Relaxed structures: Fm-3m CaO(100) on Fm-3m BaF2(110)

9 cells of CaO(100) on 4 of BaF2(110), with [013] along [1-1-2]; the film is strained by +4.9% and −1.1% in the plane and −0.6% along its normal. The learned potential PET-MAD placed the film on the substrate, for up to three pairs of terminations. DFT then relaxed up to 6 Å on each side of the interface, with the rest of the substrate held and the rest of the film rigid, and the same atoms of each slab alone.

The interface (36 Ba, 72 Ca, 72 F and 72 O atoms), relaxed in r2SCAN+rVV10:
252
Lattice="4.3524 6.1552 0 -13.0572 6.1552 0 0 0 50.4" pbc="T T F"
F -2.176 1.424 6.921
F -6.527 4.73 6.91
F -2.175 4.73 6.91
F 2.177 4.73 6.91
F -10.881 7.579 6.921
F -6.528 7.579 6.921
F -2.176 7.579 6.921
F -6.527 10.885 6.91
Ba -0.001 0 6.998
Ba -8.706 6.155 6.998
Ba -4.354 6.155 6.998
Ba -0.001 6.155 6.998
Ba -6.531 3.079 8.975
Ba -2.179 3.079 8.975
Ba 2.174 3.079 8.975
Ba -6.531 9.234 8.975
F 0 1.529 9.055
F -8.706 4.629 9.054
F -4.354 4.629 9.054
F -0.001 4.629 9.054
F -8.705 7.684 9.055
F -4.352 7.684 9.055
F 0 7.684 9.055
F -8.706 10.784 9.054
Ba -0.002 0 11.249
F -2.177 1.545 11.217
F -6.528 4.61 11.217
F -2.175 4.61 11.217
F 2.177 4.61 11.217
Ba -8.707 6.156 11.249
Ba -4.354 6.156 11.249
Ba -0.002 6.156 11.249
F -10.882 7.7 11.217
F -6.53 7.7 11.217
F -2.177 7.7 11.217
F -6.528 10.765 11.217
F 0 1.539 13.415
Ba -6.529 3.078 13.415
Ba -2.176 3.078 13.415
Ba 2.176 3.078 13.415
F -8.705 4.616 13.415
F -4.352 4.616 13.415
F 0 4.616 13.415
F -8.705 7.694 13.415
F -4.352 7.694 13.415
F 0 7.694 13.415
Ba -6.529 9.233 13.415
F -8.705 10.772 13.415
Ba 0 0 15.592
F -2.176 1.539 15.592
F -6.529 4.616 15.592
F -2.176 4.616 15.592
F 2.176 4.616 15.592
Ba -8.705 6.155 15.592
Ba -4.352 6.155 15.592
Ba 0 6.155 15.592
F -10.881 7.694 15.592
F -6.529 7.694 15.592
F -2.176 7.694 15.592
F -6.529 10.772 15.592
F 0 1.539 17.768
Ba -6.529 3.078 17.768
Ba -2.176 3.078 17.768
Ba 2.176 3.078 17.768
F -8.705 4.616 17.768
F -4.352 4.616 17.768
F 0 4.616 17.768
F -8.705 7.694 17.768
F -4.352 7.694 17.768
F 0 7.694 17.768
Ba -6.529 9.233 17.768
F -8.705 10.772 17.768
F -6.538 4.639 19.922
F -2.158 4.632 19.947
Ba -8.737 6.163 19.925
Ba -4.352 6.161 19.921
Ba 0.036 6.151 19.915
F -2.162 7.678 19.923
F -2.14 1.562 19.979
F 2.208 4.593 20
F -10.912 7.712 20.003
F -6.543 7.685 19.956
F -6.561 10.746 19.994
Ba -8.705 12.302 19.986
F -8.716 4.544 22.031
F 0.027 7.792 22.005
Ba -6.521 3.089 22.082
F -4.337 4.637 22.09
F 0.016 4.636 22.094
F -8.711 7.67 22.119
F -4.339 7.688 22.093
F -0.043 1.527 22.226
Ba -2.149 3.161 22.191
Ba -6.544 9.151 22.223
Ba -10.892 9.213 22.293
F -8.704 10.766 22.268
Ba -0.052 6.36 24.12
Ba -8.647 5.955 24.153
Ba -4.32 6.156 24.228
F -6.45 4.479 24.312
Ba 4.285 6.167 24.326
F -6.52 7.395 24.341
F -10.843 7.462 24.274
F -2.195 7.839 24.317
F -2.283 1.735 24.405
F 2.022 4.774 24.386
F -2.137 4.876 24.364
F -6.305 10.477 24.458
Ca -6.47 3.088 26.371
Ca -2.882 2.315 26.71
O -4.435 4.422 26.723
O -8.066 5.239 26.746
O -0.422 6.973 26.712
O -4.118 7.868 26.73
Ca -5.61 9.903 26.728
Ca -2.371 5.591 26.843
Ca 1.027 4.965 26.926
O 2.932 6.408 26.898
Ca -6.131 6.627 26.869
O -0.973 3.682 26.981
O -11.381 5.836 26.956
Ca -9.479 7.248 27.023
O -7.512 8.536 27.019
Ca 0.402 1.734 27.067
O -10.746 9.194 27.1
Ca -8.827 10.491 27.075
O -6.422 3.04 29.12
Ca -4.515 4.397 29.097
O -2.523 5.771 29.15
Ca -0.597 7.181 29.135
Ca -3.972 7.835 29.1
O -3.018 2.349 29.163
Ca -7.885 5.04 29.163
O 0.872 5.098 29.246
O -5.963 6.459 29.168
O -5.465 9.882 29.19
O 0.351 1.686 29.303
Ca -1.101 3.743 29.266
Ca -11.245 5.745 29.279
Ca 2.765 6.488 29.256
O -9.344 7.137 29.278
Ca -7.369 8.491 29.292
O -8.831 10.559 29.308
Ca -10.772 9.209 29.351
Ca 0.354 1.672 31.603
Ca -3.031 2.356 31.603
Ca -6.416 3.04 31.603
O -1.097 3.724 31.603
O -4.482 4.408 31.603
O -7.867 5.092 31.603
Ca 0.838 5.092 31.603
O -11.252 5.776 31.603
Ca -2.547 5.776 31.603
Ca -5.933 6.459 31.603
O 2.772 6.459 31.603
Ca -9.318 7.143 31.603
O -0.613 7.143 31.603
O -3.998 7.827 31.603
O -7.383 8.511 31.603
O -10.769 9.195 31.603
Ca -5.449 9.879 31.603
Ca -8.834 10.563 31.603
O 0.354 1.672 33.986
O -3.031 2.356 33.986
O -6.416 3.04 33.986
Ca -1.097 3.724 33.986
Ca -4.482 4.408 33.986
Ca -7.867 5.092 33.986
O 0.838 5.092 33.986
Ca -11.252 5.776 33.986
O -2.547 5.776 33.986
O -5.933 6.459 33.986
Ca 2.772 6.459 33.986
O -9.318 7.143 33.986
Ca -0.613 7.143 33.986
Ca -3.998 7.827 33.986
Ca -7.383 8.511 33.986
Ca -10.769 9.195 33.986
O -5.449 9.879 33.986
O -8.834 10.563 33.986
Ca 0.354 1.672 36.369
Ca -3.031 2.356 36.369
Ca -6.416 3.04 36.369
O -1.097 3.724 36.369
O -4.482 4.408 36.369
O -7.867 5.092 36.369
Ca 0.838 5.092 36.369
O -11.252 5.776 36.369
Ca -2.547 5.776 36.369
Ca -5.933 6.459 36.369
O 2.772 6.459 36.369
Ca -9.318 7.143 36.369
O -0.613 7.143 36.369
O -3.998 7.827 36.369
O -7.383 8.511 36.369
O -10.769 9.195 36.369
Ca -5.449 9.879 36.369
Ca -8.834 10.563 36.369
O 0.354 1.672 38.753
O -3.031 2.356 38.753
O -6.416 3.04 38.753
Ca -1.097 3.724 38.753
Ca -4.482 4.408 38.753
Ca -7.867 5.092 38.753
O 0.838 5.092 38.753
Ca -11.252 5.776 38.753
O -2.547 5.776 38.753
O -5.933 6.459 38.753
Ca 2.772 6.459 38.753
O -9.318 7.143 38.753
Ca -0.613 7.143 38.753
Ca -3.998 7.827 38.753
Ca -7.383 8.511 38.753
Ca -10.769 9.195 38.753
O -5.449 9.879 38.753
O -8.834 10.563 38.753
Ca 0.354 1.672 41.128
Ca -3.031 2.355 41.128
Ca -6.417 3.039 41.128
O -1.099 3.725 41.12
O -4.484 4.409 41.12
O -7.869 5.093 41.12
Ca 0.837 5.091 41.128
O -11.254 5.776 41.12
Ca -2.548 5.775 41.128
Ca -5.933 6.459 41.128
O 2.77 6.46 41.12
Ca -9.318 7.143 41.128
O -0.615 7.144 41.12
O -4 7.828 41.12
O -7.386 8.512 41.12
O -10.771 9.196 41.12
Ca -5.449 9.879 41.128
Ca -8.835 10.562 41.128
O 0.353 1.669 43.443
O -3.032 2.353 43.443
O -6.417 3.037 43.443
O 0.837 5.089 43.443
O -2.548 5.773 43.443
O -5.933 6.457 43.443
O -9.319 7.141 43.443
O -5.45 9.876 43.443
O -8.835 10.56 43.443
Ca -1.098 3.723 43.471
Ca -4.483 4.407 43.471
Ca -7.868 5.091 43.471
Ca -11.253 5.775 43.471
Ca 2.771 6.458 43.471
Ca -0.614 7.142 43.471
Ca -3.999 7.826 43.471
Ca -7.385 8.51 43.471
Ca -10.77 9.194 43.471

The strained slab of Fm-3m CaO(100) alone (72 Ca and 72 O atoms), relaxed in r2SCAN+rVV10:
144
Lattice="4.3524 6.1552 0 -13.0572 6.1552 0 0 0 30.24" pbc="T T F"
Ca 0.358 1.673 6.838
Ca -3.027 2.357 6.838
Ca -6.412 3.041 6.838
Ca 0.842 5.092 6.838
Ca -2.544 5.776 6.838
Ca -5.929 6.46 6.838
Ca -9.314 7.144 6.838
Ca -5.445 9.88 6.838
Ca -8.83 10.564 6.838
O -1.093 3.724 6.856
O -4.478 4.408 6.856
O -7.863 5.092 6.856
O -11.248 5.776 6.856
O 2.776 6.46 6.856
O -0.609 7.144 6.856
O -3.994 7.828 6.856
O -7.38 8.512 6.856
O -10.765 9.196 6.856
O 0.358 1.673 9.166
O -3.027 2.357 9.166
O -6.412 3.041 9.166
Ca -1.093 3.725 9.176
Ca -4.478 4.408 9.176
Ca -7.863 5.092 9.176
O 0.841 5.093 9.166
Ca -11.248 5.776 9.176
O -2.544 5.777 9.166
O -5.929 6.461 9.166
Ca 2.776 6.46 9.176
O -9.314 7.145 9.166
Ca -0.609 7.144 9.176
Ca -3.994 7.828 9.176
Ca -7.379 8.512 9.176
Ca -10.764 9.196 9.176
O -5.445 9.88 9.166
O -8.831 10.564 9.166
Ca 0.359 1.673 11.545
Ca -3.027 2.357 11.545
Ca -6.412 3.041 11.545
O -1.092 3.725 11.545
O -4.477 4.409 11.545
O -7.863 5.093 11.545
Ca 0.842 5.093 11.545
O -11.248 5.777 11.545
Ca -2.543 5.777 11.545
Ca -5.928 6.461 11.545
O 2.776 6.461 11.545
Ca -9.313 7.145 11.545
O -0.609 7.145 11.545
O -3.994 7.829 11.545
O -7.379 8.512 11.545
O -10.764 9.196 11.545
Ca -5.445 9.88 11.545
Ca -8.83 10.564 11.545
O 0.359 1.673 13.929
O -3.027 2.357 13.929
O -6.412 3.041 13.929
Ca -1.092 3.725 13.929
Ca -4.477 4.409 13.929
Ca -7.863 5.093 13.929
O 0.842 5.093 13.929
Ca -11.248 5.777 13.929
O -2.543 5.777 13.929
O -5.928 6.461 13.929
Ca 2.776 6.461 13.929
O -9.313 7.145 13.929
Ca -0.609 7.145 13.929
Ca -3.994 7.829 13.929
Ca -7.379 8.512 13.929
Ca -10.764 9.196 13.929
O -5.445 9.88 13.929
O -8.83 10.564 13.929
Ca 0.359 1.673 16.312
Ca -3.027 2.357 16.312
Ca -6.412 3.041 16.312
O -1.092 3.725 16.312
O -4.477 4.409 16.312
O -7.863 5.093 16.312
Ca 0.842 5.093 16.312
O -11.248 5.777 16.312
Ca -2.543 5.777 16.312
Ca -5.928 6.461 16.312
O 2.776 6.461 16.312
Ca -9.313 7.145 16.312
O -0.609 7.145 16.312
O -3.994 7.829 16.312
O -7.379 8.512 16.312
O -10.764 9.196 16.312
Ca -5.445 9.88 16.312
Ca -8.83 10.564 16.312
O 0.359 1.673 18.695
O -3.027 2.357 18.695
O -6.412 3.041 18.695
Ca -1.092 3.725 18.695
Ca -4.477 4.409 18.695
Ca -7.863 5.093 18.695
O 0.842 5.093 18.695
Ca -11.248 5.777 18.695
O -2.543 5.777 18.695
O -5.928 6.461 18.695
Ca 2.776 6.461 18.695
O -9.313 7.145 18.695
Ca -0.609 7.145 18.695
Ca -3.994 7.829 18.695
Ca -7.379 8.512 18.695
Ca -10.764 9.196 18.695
O -5.445 9.88 18.695
O -8.83 10.564 18.695
Ca 0.358 1.673 21.07
Ca -3.027 2.357 21.07
Ca -6.412 3.041 21.07
O -1.094 3.726 21.062
O -4.48 4.41 21.062
O -7.865 5.094 21.062
Ca 0.842 5.092 21.07
O -11.25 5.778 21.062
Ca -2.543 5.776 21.07
Ca -5.929 6.46 21.07
O 2.774 6.462 21.062
Ca -9.314 7.144 21.07
O -0.611 7.146 21.062
O -3.996 7.83 21.062
O -7.381 8.513 21.062
O -10.766 9.197 21.062
Ca -5.445 9.88 21.07
Ca -8.83 10.564 21.07
O 0.358 1.671 23.385
O -3.027 2.355 23.385
O -6.413 3.039 23.385
Ca -1.093 3.724 23.413
Ca -4.479 4.408 23.413
Ca -7.864 5.092 23.413
O 0.841 5.09 23.385
Ca -11.249 5.776 23.413
O -2.544 5.774 23.385
O -5.929 6.458 23.385
Ca 2.775 6.46 23.413
O -9.314 7.142 23.385
Ca -0.61 7.144 23.413
Ca -3.995 7.828 23.413
Ca -7.38 8.511 23.413
Ca -10.765 9.195 23.413
O -5.445 9.878 23.385
O -8.831 10.562 23.385
